Relaxed point defects in Na2Sn2ZrO7 (P-1)

Each is one defect in a periodic cell, named by the atoms that it adds and removes. Nearby atoms may have rearranged, and its site needn't be the most stable one. Unless it was free, the lattice is the bulk crystal's, which may come from another functional.

One interstitial H atom (HNa16O56Sn16Zr8, charge -1), loosely relaxed in r2SCAN+rVV10:
97
Lattice="1.4392 0.0513 10.9608 9.8314 -3.5839 -5.3844 1.4581 10.8446 -5.5469" pbc="T T T"
Na 11.179 7.202 -8.768
Na 7.519 7.978 -8.188
O 7.723 3.269 -6.537
O 10.466 4.281 -6.467
O 8.097 6.452 -6.522
O 11.058 7.326 -6.488
O 5.75 8.481 -6.454
O 9.927 1.254 -6.365
Sn 8.647 4.731 -5.472
Sn 6.266 6.702 -5.461
Sn 9.348 7.859 -5.451
Zr 7.958 1.692 -5.282
Zr 3.758 8.863 -5.334
O 8.668 -0.147 -4.354
O 9.833 6.095 -4.399
O 4.503 7.091 -4.421
O 7.518 8.113 -4.366
O 9.297 3.044 -4.307
O 7.04 5.214 -4.309
O 2.071 8.909 -4.304
O 6.294 1.723 -4.216
Na 5.641 3.699 -3.317
Na 1.818 4.294 -2.784
Na 10.34 4.455 -2.679
Na 8.053 6.588 -2.699
Na 8.449 0.013 -2.066
Na 4.308 7.192 -2.143
O 10.447 -1.118 -1.82
O 3.714 9.132 -1.185
O 2.075 -0.401 -1.088
O 7.874 1.984 -1.064
O 2.432 2.798 -1.07
O 2.863 5.712 -1.139
O 6.349 6.893 -1.149
O 9.11 7.943 -1.061
O 7.078 -1.493 -1.034
O 4.828 0.668 -1.023
O 10.814 3.017 -0.987
O 5.452 3.875 -1.022
O 11.385 5.835 -1.028
O 8.525 4.946 -0.916
Zr 2.02 9.236 -0.167
Zr 6.175 2.044 -0.076
Sn 7.273 8.347 -0.076
Sn 2.99 1.062 -0.035
Sn 11.209 1.13 0.011
Sn 0.626 3.073 0.006
Sn 3.652 4.223 -0.024
Zr 10.867 -1.868 0.075
Sn 9.031 3.212 0.106
Sn 12.106 4.278 0.085
Sn 1.296 6.213 0.084
Sn 9.764 6.299 0.127
Sn 5.495 -1.004 0.155
Zr 6.533 5.352 0.168
O 4.181 2.466 1.001
O 9.154 -1.749 1.092
O 3.659 -0.579 1.144
O 1.373 1.551 1.14
O 7.204 3.541 1.096
O 1.85 4.465 1.09
O 4.82 5.411 1.143
O 7.907 6.702 1.111
O 5.664 8.826 1.095
O 6.398 0.478 1.211
O 10.297 4.616 1.195
O 2.205 7.667 1.156
O 10.654 7.76 1.213
O 9.703 1.817 1.358
Na 4.24 7.337 2.147
Na 8.45 0.118 2.2
H 0.785 1.953 2.74
Na 2.688 3.089 2.738
Na 4.739 0.764 2.799
Na 10.864 3.073 2.842
Na 7.123 3.662 3.424
O 10.698 -1.626 4.432
O 5.307 -0.779 4.436
O 3.712 4.207 4.353
O 6.497 5.614 4.357
O 4.083 7.5 4.449
O 8.296 0.271 4.527
O 3.024 1.211 4.452
O 5.797 2.112 4.46
Zr 9.01 -1.542 5.449
Zr 4.755 5.613 5.352
Sn 3.469 -0.52 5.484
Sn 6.516 0.614 5.589
Sn 4.18 2.612 5.625
O 2.758 6.035 6.391
O 1.65 -0.128 6.471
O 7.028 -1.151 6.557
O 4.71 0.835 6.628
O 2.414 2.74 6.645
O 5.044 4.115 6.719
Na 5.208 -0.666 8.307
Na 1.521 0.069 8.789

One interstitial H atom (HNa16O56Sn16Zr8, atomic moments summing to 0.8 μB), loosely relaxed in r2SCAN+rVV10:
97
Lattice="1.4392 0.0513 10.9608 9.8314 -3.5839 -5.3844 1.4581 10.8446 -5.5469" pbc="T T T"
Na 11.202 7.259 -8.782
Na 7.514 7.98 -8.194
O 7.725 3.242 -6.557
O 10.465 4.264 -6.486
O 8.089 6.439 -6.535
O 11.062 7.348 -6.495
O 9.929 1.245 -6.363
O 5.738 8.475 -6.438
Sn 8.637 4.709 -5.492
Sn 6.272 6.699 -5.467
Sn 9.319 7.839 -5.451
Zr 7.947 1.679 -5.274
Zr 3.766 8.884 -5.317
O 8.66 -0.154 -4.354
O 9.836 6.079 -4.431
O 4.495 7.069 -4.412
O 7.505 8.099 -4.362
O 9.295 3.041 -4.316
O 7.034 5.201 -4.326
O 2.078 8.939 -4.292
O 6.272 1.73 -4.224
Na 5.629 3.697 -3.316
Na 1.83 4.322 -2.75
Na 10.353 4.463 -2.69
Na 8.041 6.566 -2.693
H 10.621 -1.426 -2.571
Na 8.391 0.011 -2.086
Na 4.319 7.191 -2.126
O 10.451 -0.979 -1.702
O 3.71 9.145 -1.196
O 2.064 -0.384 -1.058
O 7.876 1.972 -1.104
O 2.434 2.793 -1.059
O 2.874 5.712 -1.127
O 6.35 6.877 -1.129
O 9.1 7.929 -1.053
O 7.071 -1.51 -1.033
O 4.822 0.659 -1.013
O 10.892 2.988 -1.025
O 5.462 3.864 -1.015
O 11.379 5.827 -1.021
O 8.547 4.92 -0.928
Zr 2.003 9.2 -0.198
Zr 6.186 2.029 -0.089
Sn 7.269 8.338 -0.064
Sn 2.992 1.073 -0.006
Sn 11.41 1.163 -0.026
Sn 0.625 3.069 0.013
Sn 9.076 3.157 0.045
Sn 3.665 4.222 -0.015
Zr 10.804 -1.964 0.092
Sn 12.123 4.303 0.101
Sn 1.295 6.2 0.089
Sn 9.757 6.278 0.138
Sn 5.497 -1.006 0.161
Zr 6.56 5.324 0.175
O 4.2 2.464 1.009
O 9.12 -1.77 1.112
O 7.267 3.498 1.077
O 1.857 4.464 1.098
O 7.913 6.686 1.121
O 2.211 7.668 1.141
O 5.658 8.832 1.101
O 3.666 -0.578 1.162
O 6.415 0.47 1.208
O 1.388 1.596 1.204
O 9.804 1.685 1.218
O 10.296 4.558 1.176
O 4.851 5.379 1.167
O 10.65 7.749 1.21
Na 4.245 7.324 2.148
Na 8.465 0.11 2.199
Na 2.738 3.087 2.718
Na 4.755 0.751 2.794
Na 10.854 3.015 2.827
Na 7.137 3.653 3.401
O 10.701 -1.637 4.441
O 5.295 -0.772 4.448
O 5.764 2.131 4.445
O 3.562 4.28 4.402
O 6.494 5.594 4.359
O 8.282 0.271 4.528
O 2.996 1.231 4.478
O 4.098 7.504 4.466
Zr 8.997 -1.554 5.441
Zr 4.801 5.659 5.389
Sn 3.463 -0.526 5.483
Sn 6.498 0.625 5.585
Sn 4.15 2.62 5.6
O 2.798 6.077 6.436
O 1.638 -0.132 6.473
O 2.265 2.968 6.49
O 7.011 -1.141 6.557
O 4.663 0.87 6.628
O 5.007 4.097 6.702
Na 5.188 -0.648 8.311
Na 1.499 0.035 8.816

One interstitial H atom (HNa32O112Sn32Zr16, charge +1), relaxed in r2SCAN+rVV10:
193
Lattice="-5.6258 7.163 -11.0421 5.7102 7.3145 10.935 16.9153 0.0977 0.1109" pbc="T T T"
O -1.977 6.569 -9.926
O 6.48 6.614 -9.866
O 0.764 7.618 -9.849
O 9.223 7.673 -9.804
Na 2.804 7.26 -8.837
Na 11.251 7.311 -8.788
Na -0.924 7.918 -8.275
Na 7.543 7.985 -8.223
O -3.409 5.486 -6.717
O 5.054 5.521 -6.653
O -0.361 6.389 -6.623
O 8.097 6.438 -6.56
O 0.096 9.286 -6.648
O 8.545 9.337 -6.575
O 2.644 7.428 -6.536
O 11.1 7.484 -6.479
O -2.715 8.409 -6.543
O 5.745 8.456 -6.471
Sn 0.172 4.646 -5.597
Zr 3.359 5.59 -5.642
Zr 11.817 5.645 -5.583
Sn -2.193 6.637 -5.564
Sn 8.632 4.693 -5.535
Sn 6.27 6.682 -5.508
Sn 0.851 7.786 -5.497
Sn -1.512 9.78 -5.484
Sn 9.305 7.839 -5.439
Zr 3.763 8.874 -5.357
Sn 6.942 9.829 -5.404
Zr 12.21 8.928 -5.303
O 1.371 6.013 -4.525
O 9.83 6.066 -4.465
O 4.475 7.037 -4.464
O 0.832 2.986 -4.403
O -1.432 5.136 -4.428
O 7.03 5.189 -4.357
O 12.932 7.098 -4.409
O -0.979 8.038 -4.45
O 7.477 8.084 -4.378
O 5.106 10.25 -4.421
O 13.574 10.311 -4.398
O -0.61 11.244 -4.406
O 7.85 11.308 -4.353
O 9.292 3.035 -4.342
O 3.571 4.04 -4.324
O 12.038 4.092 -4.275
O 2.064 8.946 -4.348
O 10.52 8.996 -4.286
Na 5.608 3.692 -3.353
Na 1.429 10.899 -3.411
Na 9.888 10.963 -3.371
Na 14.073 3.739 -3.287
Na 1.873 4.365 -2.775
Na -0.43 6.493 -2.783
Na 6.168 11.622 -2.789
Na 10.354 4.398 -2.712
Na 8.045 6.562 -2.731
Na 14.608 11.655 -2.734
Na 4.304 7.214 -2.175
Na 12.772 7.239 -2.09
O -0.603 1.893 -1.203
O 3.678 9.156 -1.219
O 12.136 9.204 -1.162
O 7.848 1.968 -1.121
O 2.436 2.786 -1.122
O 2.938 5.725 -1.077
O 11.337 5.747 -1.057
O 6.322 6.845 -1.123
O 14.807 6.891 -1.093
O 0.639 7.843 -1.132
O 9.082 7.889 -1.061
O 6.721 10.071 -1.125
O 15.178 10.115 -1.071
O 1.269 11.059 -1.098
O 7.169 12.978 -1.137
O 15.626 13.013 -1.088
O 10.887 2.855 -1.034
O 5.436 3.907 -0.979
O 13.905 3.899 -0.965
O 0.114 4.826 -1.006
O 9.724 11.11 -1.044
O 4.364 12.092 -1.043
O 12.821 12.135 -0.979
O 8.518 4.879 -0.925
Zr 1.98 9.226 -0.207
Sn 2.97 1.04 -0.077
Zr 6.163 1.992 -0.091
Zr 14.619 2.055 -0.073
Sn 7.262 8.341 -0.084
Zr 10.449 9.29 -0.145
Sn 4.889 10.32 -0.075
Sn 11.445 1.102 -0.015
Sn 0.601 3.043 -0.047
Sn 9.083 3.079 0.045
Sn 3.613 4.158 -0.029
Sn 15.712 8.371 -0.043
Sn 13.352 10.363 -0.01
Sn 7.934 11.476 -0.002
Sn 5.561 13.451 0.026
Sn 12.115 4.249 0.075
Zr 6.672 5.277 0.073
Sn 1.289 6.197 0.073
Sn 9.775 6.265 0.141
Sn 16.384 11.514 0.052
Zr 2.373 12.496 0.081
Zr 10.84 12.561 0.137
Sn 14.024 13.505 0.085
Zr 15.014 5.345 0.22
O 4.18 2.449 0.99
O 12.635 2.482 1.046
O 8.456 9.702 0.974
O 16.915 9.741 1.018
O 3.101 10.667 0.976
O 11.553 10.72 1.031
O 1.375 1.548 1.087
O 7.269 3.466 1.075
O 15.737 3.507 1.108
O 1.847 4.438 1.078
O 10.269 4.498 1.136
O 7.908 6.663 1.098
O 2.206 7.673 1.112
O 5.652 8.819 1.066
O 14.11 8.863 1.127
O 6.1 11.713 1.052
O 14.559 11.761 1.112
O 9.842 1.587 1.17
O 13.316 5.416 1.226
O 16.373 6.711 1.154
O 10.668 7.739 1.179
O 9.145 12.627 1.151
O 17.599 12.67 1.205
O 4.855 5.315 1.334
Na 4.208 7.461 2.14
H 4.846 4.892 2.211
Na 12.705 7.376 2.178
Na 8.982 8.051 2.741
Na 6.664 10.18 2.723
Na 2.346 2.867 2.752
Na 10.861 2.953 2.811
Na 17.43 8.092 2.792
Na 15.118 10.222 2.78
Na 2.933 10.841 3.301
Na 7.188 3.593 3.425
Na 15.577 3.665 3.436
Na 11.401 10.874 3.356
O 3.479 4.287 4.346
O 6.45 5.573 4.27
O 4.971 10.481 4.286
O 9.184 3.258 4.369
O 17.618 3.315 4.418
O 11.91 4.324 4.444
O 14.947 5.63 4.353
O 9.535 6.484 4.383
O 17.998 6.545 4.442
O 4.081 7.483 4.427
O 9.984 9.389 4.387
O 18.443 9.442 4.436
O 13.431 10.531 4.351
O 7.718 11.534 4.36
O 16.177 11.59 4.418
O 12.536 7.53 4.483
O 7.175 8.507 4.474
O 15.639 8.56 4.54
Sn 10.076 4.744 5.422
Zr 4.796 5.659 5.377
Zr 13.26 5.696 5.379
Sn 7.701 6.727 5.42
Sn 18.532 4.796 5.454
Sn 16.164 6.785 5.504
Sn 10.743 7.887 5.522
Sn 19.201 7.943 5.574
Zr 5.193 8.936 5.6
Sn 8.377 9.875 5.554
Sn 16.837 9.93 5.607
Zr 13.651 8.976 5.656
O 11.261 6.114 6.492
O 19.728 6.158 6.536
O 5.923 7.093 6.497
O 8.447 5.226 6.563
O 16.93 5.283 6.632
O 14.373 7.142 6.554
O 8.908 8.123 6.567
O 17.375 8.182 6.63
O 3.503 8.99 6.621
O 11.958 9.042 6.678
Na 9.456 6.581 8.225
Na 17.922 6.633 8.288
Na 5.752 7.243 8.816
Na 14.208 7.31 8.867
O 7.782 6.883 9.807
O 16.237 6.949 9.869
O 10.523 7.97 9.888
O 18.983 8.001 9.932
